Relaxed crystal structures

BaCu2Sn2 (C2/m), relaxed in r2SCAN:
{"group": "C2/m", "cell": {"a": 11.981, "b": 4.359, "c": 4.893, "beta": 106.77}, "sites": [["Ba", "2a", 0, 0, 0], ["Cu", "4i", 0.2586, 0, 0.8669], ["Sn", "4i", 0.3401, 0, 0.4226]]}

BaCu4Sn2 (R-3m), relaxed in r2SCAN:
{"group": "R-3m", "cell": {"a": 4.294, "c": 27.18}, "sites": [["Ba", "3a", 0, 0, 0], ["Cu", "6c", 0, 0, 0.4552], ["Cu", "6c", 0, 0, 0.1444], ["Sn", "6c", 0, 0, 0.2418]]}

NaCu6Sn2 (P4/mmm), relaxed in r2SCAN:
{"group": "P4/mmm", "cell": {"a": 3.487, "c": 12.571}, "sites": [["Na", "1a", 0, 0, 0], ["Sn", "2h", 0.5, 0.5, 0.1865], ["Cu", "4i", 0, 0.5, 0.3522], ["Cu", "1b", 0, 0, 0.5], ["Cu", "1d", 0.5, 0.5, 0.5]]}

Cu7PbSn (P4/nmm), relaxed in r2SCAN:
{"group": "P4/nmm", "origin": 2, "cell": {"a": 3.539, "c": 22.344}, "sites": [["Cu", "2c", 0.25, 0.25, 0.0001], ["Cu", "4f", 0.75, 0.25, 0.0811], ["Cu", "2c", 0.25, 0.25, 0.1625], ["Cu", "2c", 0.25, 0.25, 0.8377], ["Cu", "4f", 0.75, 0.25, 0.2439], ["Sn", "2c", 0.25, 0.25, 0.3369], ["Pb", "2c", 0.25, 0.25, 0.5549]]}

Cu7TlSn (P4/nmm), relaxed in r2SCAN:
{"group": "P4/nmm", "origin": 2, "cell": {"a": 3.549, "c": 22.217}, "sites": [["Cu", "2c", 0.25, 0.25, 0.0002], ["Cu", "4f", 0.75, 0.25, 0.0813], ["Cu", "2c", 0.25, 0.25, 0.1631], ["Cu", "2c", 0.25, 0.25, 0.8377], ["Cu", "4f", 0.75, 0.25, 0.2443], ["Sn", "2c", 0.25, 0.25, 0.3371], ["Tl", "2c", 0.25, 0.25, 0.56]]}

Cu7SnBi (P4/nmm), relaxed in r2SCAN:
{"group": "P4/nmm", "origin": 2, "cell": {"a": 3.55, "c": 22.141}, "sites": [["Cu", "2c", 0.25, 0.25, 0.0001], ["Cu", "4f", 0.75, 0.25, 0.0816], ["Cu", "2c", 0.25, 0.25, 0.1633], ["Cu", "2c", 0.25, 0.25, 0.8367], ["Cu", "4f", 0.75, 0.25, 0.2452], ["Sn", "2c", 0.25, 0.25, 0.3389], ["Bi", "2c", 0.25, 0.25, 0.5543]]}

KCu6Sn2 (P4/mmm), relaxed in r2SCAN:
{"group": "P4/mmm", "cell": {"a": 3.535, "c": 13.108}, "sites": [["K", "1a", 0, 0, 0], ["Sn", "2h", 0.5, 0.5, 0.2054], ["Cu", "4i", 0, 0.5, 0.3604], ["Cu", "1b", 0, 0, 0.5], ["Cu", "1d", 0.5, 0.5, 0.5]]}

Cu8PbSn (Cmcm), relaxed in r2SCAN:
{"group": "Cmcm", "cell": {"a": 3.554, "b": 47.934, "c": 3.546}, "sites": [["Cu", "4c", 0, 0.0189, 0.25], ["Cu", "4c", 0, 0.4812, 0.25], ["Cu", "4c", 0, 0.5565, 0.25], ["Cu", "4c", 0, 0.9435, 0.25], ["Cu", "4c", 0, 0.0943, 0.25], ["Cu", "4c", 0, 0.4058, 0.25], ["Cu", "4c", 0, 0.6321, 0.25], ["Cu", "4c", 0, 0.868, 0.25], ["Sn", "4c", 0, 0.1752, 0.25], ["Pb", "4c", 0, 0.2754, 0.25]]}

Cu7PbSn (P4/nmm), relaxed in PBE:
{"group": "P4/nmm", "origin": 2, "cell": {"a": 3.592, "c": 22.506}, "sites": [["Cu", "2c", 0.25, 0.25, 0.0002], ["Cu", "4f", 0.75, 0.25, 0.0816], ["Cu", "2c", 0.25, 0.25, 0.1635], ["Cu", "2c", 0.25, 0.25, 0.8367], ["Cu", "4f", 0.75, 0.25, 0.2454], ["Sn", "2c", 0.25, 0.25, 0.339], ["Pb", "2c", 0.25, 0.25, 0.5545]]}
